Relaxed point defects in ScHfN2 (R-3m)

Each is one defect in a periodic cell, named by the atoms that it adds and removes. Nearby atoms may have rearranged, and its site needn't be the most stable one. Unless it was free, the lattice is the bulk crystal's, which may come from another functional.

O in place of one N atom (Hf15N29OSc15), relaxed in r2SCAN:
60
Lattice="-4.7821 8.2829 0 7.9702 -0.9203 -5.2106 -7.9702 -0.9203 -5.2106" pbc="T T T"
N -1.584 -0.926 -9.081
N 1.584 -0.927 -9.079
N -3.187 1.843 -9.095
N 0.002 1.831 -9.094
N -4.782 4.611 -9.079
N -1.602 4.609 -9.093
Hf -0.002 0.057 -7.85
Hf -3.195 0 -7.819
Hf -4.782 2.756 -7.815
Hf -1.598 2.758 -7.808
Hf 1.597 2.771 -7.808
Hf -6.423 5.495 -7.849
Hf -3.139 5.492 -7.85
Hf 0.01 5.519 -7.808
N -4.782 0.921 -6.535
N -1.585 0.905 -6.536
N 1.586 0.906 -6.54
N -6.37 3.696 -6.54
N -3.197 3.696 -6.537
N -0.001 3.68 -6.535
N -7.955 6.439 -6.539
O -4.782 6.442 -6.538
N -1.61 6.443 -6.54
Sc -4.783 -0.917 -5.219
Sc -1.63 -0.898 -5.177
Sc 1.628 -0.9 -5.178
Sc 4.784 -0.917 -5.218
Sc -6.374 1.837 -5.221
Sc -3.183 1.844 -5.215
Sc 0.002 1.843 -5.211
Sc 3.187 1.843 -5.211
Sc -7.977 4.599 -5.199
Sc -4.781 4.561 -5.177
Sc -1.587 4.604 -5.206
Sc 1.598 4.598 -5.215
N -3.186 -0.003 -3.888
N 0.001 -0.006 -3.897
N 3.186 -0.002 -3.89
N -4.782 2.764 -3.887
N -1.595 2.76 -3.882
N 1.594 2.762 -3.882
N -6.369 5.527 -3.898
N -3.193 5.525 -3.896
N 0.009 5.527 -3.879
Hf -4.775 0.923 -2.612
Hf -1.589 0.923 -2.603
Hf 1.591 0.921 -2.604
Hf -3.185 3.684 -2.602
Hf -0.002 3.672 -2.602
Hf -4.783 6.442 -2.605
Hf -1.605 6.443 -2.599
N -3.189 1.842 -1.327
N -0.002 1.842 -1.322
N -4.781 4.6 -1.326
N -1.594 4.599 -1.327
N -6.377 7.363 -1.324
N -3.188 7.363 -1.324
Sc 0.001 0.001 -0.004
Sc -1.602 2.759 -0.007
Sc -3.193 5.515 -0.005
